Relaxed surfaces of InGaTeO6 (P42nm)

Miller indices refer to the conventional cell with roughly a = 4.7 Å, c = 9.2 Å. A slab's termination, or an adsorbate's site, needn't be the most stable one. Unless it was free, the lattice is the bulk crystal's, which may come from another functional.

A (110) slab (8 Ga, 8 In, 48 O and 8 Te atoms), relaxed in r2SCAN:
72
Lattice="6.6269 0 0 0 9.2954 0 0 0 27.0342" pbc="T T F"
O 0 0.158 7.112
O 0 2.983 7.116
O 0 6.393 7.081
Ga 0 7.837 8.123
In 0 4.749 8.233
Te 0 1.594 8.338
O 2.027 1.674 8.374
O 4.6 1.674 8.374
O 2.066 7.574 8.405
O 4.561 7.574 8.405
O 2.133 4.682 8.515
O 4.494 4.682 8.515
In 3.313 0.025 8.591
Ga 3.313 3.076 8.773
Te 3.313 6.172 8.776
O 0 0.028 9.562
O 0 2.948 9.757
O 0 6.206 9.896
O 3.313 2.963 10.642
O 3.313 6.241 10.617
O 3.313 9.288 10.695
Ga 0 3.045 11.709
In 0 9.261 11.689
O 1.384 1.585 11.81
O 5.243 1.585 11.81
Te 0 6.154 11.765
O 1.331 7.583 11.832
O 5.296 7.583 11.832
Te 3.313 1.495 11.928
O 1.21 4.626 11.881
O 5.417 4.626 11.881
Ga 3.313 7.728 12.006
In 3.313 4.602 12.077
O 3.313 0.008 13.147
O 3.313 2.861 13.265
O 3.313 6.28 13.313
O 0 6.28 13.721
O 0 2.861 13.769
O 0 0.008 13.887
In 0 4.602 14.957
Ga 0 7.728 15.028
Te 0 1.495 15.106
O 1.929 1.585 15.224
O 4.697 1.585 15.224
O 2.104 4.626 15.153
O 4.523 4.626 15.153
O 1.982 7.583 15.202
O 4.645 7.583 15.202
Ga 3.313 3.045 15.325
Te 3.313 6.154 15.27
In 3.313 9.261 15.345
O 0 9.288 16.339
O 0 2.963 16.392
O 0 6.241 16.417
O 3.313 6.206 17.139
O 3.313 2.948 17.277
O 3.313 0.028 17.473
Ga 0 3.076 18.261
Te 0 6.172 18.259
In 0 0.025 18.443
O 1.181 4.682 18.519
O 5.446 4.682 18.519
O 1.248 7.574 18.629
O 5.379 7.574 18.629
Te 3.313 1.594 18.696
O 1.287 1.674 18.66
O 5.34 1.674 18.66
In 3.313 4.749 18.801
Ga 3.313 7.837 18.911
O 3.313 0.158 19.922
O 3.313 2.983 19.919
O 3.313 6.393 19.954

A (110) slab (8 Ga, 8 In, 48 O and 8 Te atoms), relaxed in r2SCAN:
72
Lattice="6.6269 0 0 0 9.2954 0 0 0 28.1535" pbc="T T F"
O 0 6.092 7.195
O 3.313 3.009 7.808
O 3.313 0.023 7.894
O 1.298 1.642 8.956
Te 3.313 1.562 8.968
O 5.329 1.642 8.956
Te 0 6.143 8.975
O 1.374 7.633 9.035
O 5.253 7.633 9.035
In 0 9.273 9.085
O 1.221 4.599 9.216
In 3.313 4.555 9.234
O 5.406 4.599 9.216
Ga 0 3.066 9.303
Ga 3.313 7.927 9.263
O 3.313 0.156 10.36
O 3.313 6.311 10.416
O 3.313 2.854 10.47
O 0 6.304 10.975
O 0 0.054 11.213
O 0 2.929 11.181
Ga 0 7.718 12.347
In 3.313 0.012 12.436
Ga 3.313 3.063 12.421
In 0 4.69 12.394
O 2.114 4.683 12.377
O 4.513 4.683 12.377
Te 3.313 6.193 12.408
O 1.997 7.596 12.382
O 4.63 7.596 12.382
Te 0 1.528 12.486
O 1.923 1.618 12.496
O 4.704 1.618 12.496
O 0 9.27 13.62
O 0 2.987 13.76
O 0 6.286 13.803
O 3.313 2.987 14.394
O 3.313 6.286 14.35
O 3.313 9.27 14.533
In 0 0.012 15.718
Te 3.313 1.528 15.667
O 1.391 1.618 15.657
O 5.236 1.618 15.657
Ga 0 3.063 15.733
Te 0 6.193 15.745
O 1.2 4.683 15.776
In 3.313 4.69 15.759
O 5.427 4.683 15.776
O 1.316 7.596 15.772
O 5.31 7.596 15.772
Ga 3.313 7.718 15.807
O 3.313 0.054 16.941
O 3.313 2.929 16.972
O 3.313 6.304 17.179
O 0 2.854 17.683
O 0 6.311 17.738
O 0 0.156 17.793
Ga 3.313 3.066 18.851
In 0 4.555 18.919
O 2.093 4.599 18.937
O 4.534 4.599 18.937
Ga 0 7.927 18.89
O 1.939 7.633 19.118
O 4.688 7.633 19.118
In 3.313 9.273 19.069
Te 0 1.562 19.185
O 2.015 1.642 19.198
O 4.612 1.642 19.198
Te 3.313 6.143 19.179
O 0 0.023 20.26
O 0 3.009 20.346
O 3.313 6.092 20.959

A (100) slab (6 Ga, 6 In, 36 O and 6 Te atoms), relaxed in r2SCAN:
54
Lattice="4.6859 0 0 0 9.2954 0 0 0 28.0021" pbc="T T F"
O 0.494 1.767 6.996
O 0.676 7.557 7.054
O 0.946 4.794 7.247
In 0.018 0.079 7.998
Ga 0.248 3.17 8.072
Te 0.157 6.196 8.213
O 3.782 4.686 8.847
O 3.661 7.57 8.946
O 3.577 1.584 9.049
O 1.379 2.986 9.612
O 1.391 6.28 9.616
O 1.418 9.282 9.637
Te 2.332 1.504 10.456
In 2.453 4.618 10.519
Ga 2.385 7.736 10.5
O 3.199 9.288 11.327
O 3.317 2.903 11.406
O 3.403 6.273 11.42
O 1.007 1.6 11.866
O 0.994 7.58 11.934
O 0.903 4.657 11.983
Ga 0.032 3.053 12.815
Te 0.045 6.167 12.839
In 0.023 9.272 12.822
O 3.849 4.65 13.653
O 3.736 1.6 13.782
O 3.771 7.569 13.756
O 1.428 2.922 14.246
O 1.393 6.248 14.22
O 1.506 0.003 14.35
Te 2.388 1.519 15.163
In 2.366 4.624 15.181
Ga 2.375 7.701 15.187
O 3.246 0.009 16.019
O 3.337 2.932 16.068
O 3.35 6.248 16.137
O 1.06 1.625 16.582
O 0.974 7.55 16.597
O 0.856 4.64 16.675
Ga 0.042 3.088 17.502
Te 4.675 6.152 17.546
In 0.11 9.266 17.483
O 3.734 1.632 18.386
O 3.761 4.635 18.365
O 3.722 7.634 18.39
O 1.234 6.232 18.953
O 1.318 2.923 19.056
O 1.439 0.039 19.155
Te 2.5 1.549 19.789
Ga 2.591 7.817 19.93
In 2.361 4.727 20.005
O 3.289 0.146 20.755
O 3.019 2.909 20.948
O 2.837 6.414 21.006

A (101) slab (6 Ga, 6 In, 36 O and 6 Te atoms), relaxed in r2SCAN with the first 18 atoms held:
54
Lattice="4.6859 0 0 0 10.4097 0 0 0 25.6172" pbc="T T F"
Ga 0 0.638 11.394
O 0.849 2.444 11.354
Ga 2.343 5.843 11.394
O 1.494 7.649 11.354
O 3.317 4.111 11.612
O 3.712 9.316 11.612
O 0.934 5.094 12.596
O 1.409 10.299 12.596
Te 0 3.417 12.795
Te 2.343 8.621 12.795
O 3.837 1.68 12.871
O 3.192 6.885 12.871
O 1.369 2.878 14.057
O 0.974 8.083 14.057
In 2.343 0.988 14.195
In 0 6.193 14.195
O 3.752 4.254 14.263
O 3.277 9.459 14.263
O 0.685 4.418 7.136
O 1.658 9.623 7.136
O 3.617 1.2 7.256
O 3.411 6.405 7.256
Ga 4.576 2.724 7.608
Ga 2.453 7.929 7.608
O 1.393 1.997 8.404
O 0.95 7.202 8.404
Te 2.404 0.343 8.499
Te 4.625 5.548 8.499
O 3.654 3.885 8.755
O 3.375 9.09 8.755
O 1.267 4.999 9.866
O 1.076 10.204 9.866
O 3.35 1.218 9.987
In 2.273 3.107 10.043
O 3.679 6.423 9.987
In 0.07 8.312 10.043
O 0.934 0.261 15.63
Ga 2.409 3.718 15.556
O 1.409 5.466 15.63
Ga 4.62 8.923 15.556
O 3.46 2.009 15.731
O 3.569 7.214 15.731
O 1.168 2.861 16.779
O 1.175 8.066 16.779
Te 0.035 1.29 17.028
O 3.29 4.817 17.002
Te 2.308 6.495 17.028
O 3.739 10.022 17.002
In 0.175 4.113 18.126
In 2.168 9.318 18.126
O 1.141 0.579 18.432
O 3.899 2.309 18.417
O 1.202 5.783 18.432
O 3.13 7.514 18.417

A (201) slab (10 Ga, 10 In, 60 O and 10 Te atoms), relaxed in r2SCAN with the first 37 atoms held:
90
Lattice="4.6859 0 0 0 19.1722 0 0 0 27.0071" pbc="T T F"
O 1.409 10.383 11.211
In 0 16.884 11.396
O 3.317 4.129 11.601
O 0.849 2.447 11.714
Te 2.343 8.789 11.772
O 3.752 15.006 11.885
O 1.369 13.619 11.985
Ga 0 0.693 12.147
O 3.192 7.111 12.225
O 0.934 5.304 12.347
In 2.343 11.805 12.532
O 3.712 18.222 12.737
O 1.494 16.54 12.85
Te 0 3.71 12.908
O 3.277 9.927 13.021
O 0.974 8.539 13.121
Ga 2.343 14.785 13.283
O 3.837 2.032 13.36
O 1.409 0.225 13.483
In 0 6.725 13.668
O 3.317 13.143 13.873
O 0.849 11.46 13.986
Te 2.343 17.803 14.044
O 3.752 4.848 14.157
O 1.369 3.46 14.257
Ga 0 9.706 14.419
O 3.192 16.125 14.496
O 0.934 14.317 14.619
In 2.343 1.646 14.804
O 3.712 8.063 15.009
O 1.494 6.381 15.122
Te 0 12.723 15.18
O 3.277 18.94 15.293
O 0.974 17.553 15.393
Ga 2.343 4.627 15.555
O 3.837 11.045 15.632
O 1.409 9.238 15.755
O 0.635 3.518 7.187
O 0.653 6.387 7.6
O 3.576 0.376 7.963
Ga 4.554 1.914 8.021
O 1.62 17.553 8.28
O 0.454 9.85 8.417
Te 0.085 4.853 8.454
O 1.383 1.411 8.947
O 3.638 3.329 8.883
In 0.024 7.991 9.029
Ga 2.43 15.971 9.131
O 3.458 14.472 9.168
O 0.91 12.703 9.385
Te 2.365 18.933 9.364
O 3.629 6.032 9.477
O 1.345 4.588 9.793
Ga 0.224 10.959 9.817
O 3.368 17.396 9.94
O 0.974 15.496 10.134
In 2.349 2.744 10.379
O 3.603 9.156 10.426
O 3.369 0.918 10.629
O 1.426 7.491 10.574
Te 4.677 13.844 10.553
O 1.07 18.711 10.834
Ga 2.349 5.826 11.037
O 3.793 12.172 10.995
In 0.047 15.717 15.895
O 3.433 2.93 16.124
O 0.94 1.233 16.386
Te 2.354 7.676 16.352
O 3.719 13.917 16.403
O 1.277 12.471 16.564
Ga 4.663 18.725 16.619
O 3.248 5.941 16.702
O 1.128 4.024 16.927
In 2.414 10.665 17.189
O 3.621 17.084 17.156
Te 0.017 2.552 17.538
O 1.375 15.307 17.524
O 3.242 8.773 17.58
O 1.163 7.253 17.812
Ga 2.469 13.604 17.818
O 3.776 0.831 17.91
In 0.13 5.578 17.958
O 1.17 18.013 18.055
Te 2.44 16.574 18.499
O 2.807 12.05 18.621
O 3.907 3.836 18.68
O 1.162 2.13 19.032
In 2.13 0.399 19.074
O 3.216 15.029 19.145
O 2.883 17.773 19.899
